Relaxed structures from a DFT study of the aqueous cleavage of the Ge-O bond of Ge(OH)3-OSiH3 (a cluster model of SiGe's oxide) by H3PO4; 3 further explicit waters

They can include metastable forms and fragments. Learned potentials proposed many of the starting structures.

The reactants' complex (1 Ge, 15 H, 11 O, 1 P and 1 Si atoms, singlet), relaxed in B3LYP-D4 in a continuum of water:
29
pbc="F F F"
O -2.022 1.881 -1.315
Ge -1.628 1.328 0.311
O -1.919 -0.41 0.522
O -2.536 2.233 1.526
O 0.081 1.706 0.63
Si 1.04 1.887 1.975
O 2.345 -0.944 -1.134
P 1.285 -1.838 -0.425
O -0.099 -1.698 -0.974
O 1.855 -3.314 -0.559
O 1.404 -1.557 1.101
O 1.51 1.365 -1.79
O -0.688 0.141 -2.929
O -0.673 -1.715 2.574
H -1.62 1.279 -1.994
H -1.314 -0.933 -0.072
H -3.488 2.036 1.52
H 0.602 0.974 3.054
H 2.427 1.582 1.561
H 0.958 3.288 2.453
H 2.034 0.012 -1.394
H -0.959 -0.209 -3.791
H 1.857 -3.673 -1.464
H 0.571 -1.687 1.692
H 1.043 1.643 -0.973
H -0.514 -0.635 -2.345
H 0.781 1.094 -2.393
H -1.043 -2.608 2.655
H -1.292 -1.227 1.978

The products' complex (1 Ge, 15 H, 11 O, 1 P and 1 Si atoms, singlet), relaxed in B3LYP-D4 in a continuum of water:
29
pbc="F F F"
O 2.506 -0.006 1.316
Ge 1.347 -0.86 0.28
O 1.4 -2.595 0.527
O 1.479 -0.465 -1.433
O -0.991 -3.336 -0.552
Si -1.163 -3.651 -2.174
O -2.419 -1.279 0.383
P -1.665 -0.004 0.499
O -0.171 -0.174 0.96
O -2.298 0.924 1.582
O -1.635 0.746 -0.88
O 1.578 2.658 1.11
O 0.513 2.137 -1.339
O -0.896 2.963 2.242
H 3.433 -0.155 1.065
H 0.575 -3.001 0.15
H 0.927 2.468 -0.501
H -0.062 -4.571 -2.537
H -1.068 -2.401 -2.968
H -2.472 -4.296 -2.451
H -0.806 3.024 3.206
H 2.237 3.355 1.254
H 1.233 0.479 -1.586
H 0.025 2.859 1.896
H 2.035 1.807 1.291
H -1.562 -2.611 -0.172
H 0.509 2.875 -1.968
H -1.74 1.748 1.85
H -0.849 1.364 -1.05

An intermediate (1 Ge, 15 H, 11 O, 1 P and 1 Si atoms, singlet), relaxed in B3LYP-D4 in a continuum of water:
29
pbc="F F F"
O 0.767 -0.492 -1.044
Ge 0.746 0.94 0.088
O 1.169 0.679 1.805
O -0.066 2.447 -0.472
O 2.425 1.508 -0.387
Si 3.894 1.428 0.333
O -2.935 -1.469 0.749
P -2.262 -0.387 -0.122
O -3.427 0.574 -0.47
O -1.731 -1.032 -1.455
O -1.108 0.299 0.585
O -1.41 -3.246 1.646
O 0.923 -2.901 0.371
O -2.552 2.719 -1.491
H 1.512 -0.433 -1.664
H 0.409 0.329 2.297
H 0.604 3.068 -0.804
H 4.908 1.882 -0.651
H 4.229 0.042 0.753
H 3.973 2.308 1.529
H -0.528 -3.131 1.19
H -2.509 2.676 -2.459
H -0.731 -0.937 -1.518
H -1.609 2.672 -1.179
H 0.894 -2.071 -0.156
H -2.3 -2.214 1.138
H 1.076 -3.606 -0.277
H -3.125 1.46 -0.928
H -1.236 -3.112 2.591

An intermediate (1 Ge, 15 H, 11 O, 1 P and 1 Si atoms, singlet), relaxed in B3LYP-D4 in a continuum of water:
29
pbc="F F F"
O 0.793 1.113 0.192
Ge 0.705 -0.634 -0.196
O 2.183 -1.628 -0.174
O -0.896 -1.438 -0.293
O 0.695 -0.954 1.812
Si 1.846 -1.736 2.77
O 0.982 2.071 -2.369
P 0.452 0.818 -2.983
O -1.067 0.863 -3.358
O 1.073 0.504 -4.41
O 0.708 -0.425 -2.09
O -1.306 0.129 2.901
O -1.726 1.921 0.894
O -2.599 0.472 -1.342
H 0.951 1.631 -0.636
H 2.571 -1.703 -1.06
H -1.175 -1.797 0.564
H 3.153 -1.066 2.622
H 1.927 -3.159 2.388
H 1.347 -1.599 4.156
H -2.144 -0.323 -0.979
H -1.708 0.752 -2.557
H 2.04 0.603 -4.457
H -2.045 -0.496 2.974
H -1.597 0.813 2.244
H -0.129 -0.521 2.288
H -1.815 2.865 1.098
H -2.438 1.145 -0.642
H -0.779 1.781 0.645
